Relaxed surfaces of Ni2Pb2Bi4Tl (Pmn21)

Miller indices refer to the conventional cell with roughly a = 4.0 Å, b = 10.5 Å, c = 12.3 Å. A slab's termination, or an adsorbate's site, needn't be the most stable one. Unless it was free, the lattice is the bulk crystal's, which may come from another functional.

A (001) slab (8 Bi, 4 Ni, 4 Pb and 2 Tl atoms), relaxed in r2SCAN with the first 9 atoms held:
18
Lattice="3.9957 0 0 0 10.7151 0 0 0 24.993" pbc="T T F"
Bi 0 7.687 5.997
Pb 1.998 5.089 6.365
Bi 1.998 10.055 7.433
Ni 1.998 7.339 7.823
Ni 0 8.66 8.585
Tl 1.998 2.684 8.74
Bi 0 5.898 8.957
Pb 0 0.261 10.068
Bi 1.998 8.321 10.361
Bi 1.998 3.116 12.139
Pb 0 5.708 12.552
Bi 0 0.476 13.635
Ni 0 3.297 13.915
Ni 1.998 1.966 14.663
Bi 1.998 4.686 15.134
Tl 0 7.88 15.101
Pb 1.998 10.448 16.199
Bi 0 2.363 16.488

A (001) slab with H added as an adsorbate (16 Bi, 1 H, 8 Ni, 8 Pb and 4 Tl atoms), relaxed in r2SCAN with the first 18 atoms held:
37
Lattice="7.9913 0 0 0 10.7151 0 0 0 24.993" pbc="T T F"
Bi 0 7.687 5.997
Bi 3.996 7.687 5.997
Pb 1.998 5.089 6.365
Pb 5.993 5.089 6.365
Bi 1.998 10.055 7.433
Bi 5.993 10.055 7.433
Ni 1.998 7.339 7.823
Ni 5.993 7.339 7.823
Ni 0 8.66 8.585
Ni 3.996 8.66 8.585
Tl 1.998 2.684 8.74
Tl 5.993 2.684 8.74
Bi 0 5.898 8.957
Bi 3.996 5.898 8.957
Pb 0 0.261 10.068
Pb 3.996 0.261 10.068
Bi 1.998 8.321 10.361
Bi 5.993 8.321 10.361
Bi 5.99 3.143 12.184
Bi 2.004 3.153 12.168
Pb 0.021 5.747 12.532
Pb 3.98 5.763 12.552
Bi 0 0.615 13.704
Bi 3.997 0.601 13.713
Ni 0.002 3.377 13.941
Ni 3.996 3.378 13.946
Ni 5.993 2.079 14.74
Ni 1.999 2.075 14.757
H 1.968 8.618 14.892
Tl 7.922 7.964 15.046
Bi 1.995 4.818 15.109
Bi 5.997 4.788 15.133
Tl 3.997 7.917 15.15
Pb 2.001 10.586 16.291
Pb 5.987 10.611 16.299
Bi 4.005 2.563 16.555
Bi 7.982 2.555 16.553

A (001) slab with H added as an adsorbate (16 Bi, 1 H, 8 Ni, 8 Pb and 4 Tl atoms), relaxed in r2SCAN with the first 18 atoms held:
37
Lattice="7.9913 0 0 0 10.7151 0 0 0 24.993" pbc="T T F"
Bi 0 2.495 6.001
Bi 3.996 2.495 6.001
Pb 1.998 10.573 6.301
Pb 5.993 10.573 6.301
Bi 1.998 4.818 7.397
Bi 5.993 4.818 7.397
Tl 0 8.041 7.57
Tl 3.996 8.041 7.57
Ni 1.998 2.097 7.811
Ni 5.993 2.097 7.811
Ni 0 3.412 8.587
Ni 3.996 3.412 8.587
Bi 0 0.641 8.883
Bi 3.996 0.641 8.883
Pb 0 5.753 10.02
Pb 3.996 5.753 10.02
Bi 1.998 3.129 10.361
Bi 5.993 3.129 10.361
Bi 2.003 8.264 12.129
Bi 5.988 8.264 12.129
Pb 0 0.209 12.413
Pb 3.996 0.222 12.442
Bi 0 5.9 13.732
Bi 3.996 5.922 13.741
H 0 2.258 13.789
Tl 2.066 2.793 13.928
Tl 5.925 2.793 13.928
Ni 0 8.661 13.917
Ni 3.996 8.688 13.923
Ni 2 7.415 14.751
Ni 5.991 7.415 14.751
Bi 1.989 10.119 15.035
Bi 6.003 10.119 15.035
Pb 1.985 5.226 16.324
Pb 6.007 5.226 16.324
Bi 0 7.833 16.568
Bi 3.996 7.835 16.555

A (001) slab with H added as an adsorbate (16 Bi, 1 H, 8 Ni, 8 Pb and 4 Tl atoms), relaxed in r2SCAN with the first 18 atoms held:
37
Lattice="7.9913 0 0 0 10.7151 0 0 0 24.993" pbc="T T F"
Bi 0 7.687 5.997
Bi 3.996 7.687 5.997
Pb 1.998 5.089 6.365
Pb 5.993 5.089 6.365
Bi 1.998 10.055 7.433
Bi 5.993 10.055 7.433
Ni 1.998 7.339 7.823
Ni 5.993 7.339 7.823
Ni 0 8.66 8.585
Ni 3.996 8.66 8.585
Tl 1.998 2.684 8.74
Tl 5.993 2.684 8.74
Bi 0 5.898 8.957
Bi 3.996 5.898 8.957
Pb 0 0.261 10.068
Pb 3.996 0.261 10.068
Bi 1.998 8.321 10.361
Bi 5.993 8.321 10.361
Bi 2.005 3.142 12.223
Bi 5.995 3.135 12.221
Pb 0.001 5.73 12.33
Pb 4.009 5.696 12.693
Bi 0.002 0.548 13.602
Bi 3.998 0.471 13.678
Ni 4 3.247 13.989
Ni 0.002 3.443 14.078
H 7.972 4.936 14.397
Ni 1.976 1.958 14.739
Ni 6.02 1.959 14.741
Tl 0.001 7.841 14.869
Tl 3.995 7.865 15.202
Bi 2.161 4.575 15.406
Bi 5.83 4.577 15.416
Pb 1.872 10.335 16.138
Pb 6.123 10.336 16.137
Bi 3.995 2.193 16.587
Bi 0.002 2.276 16.595
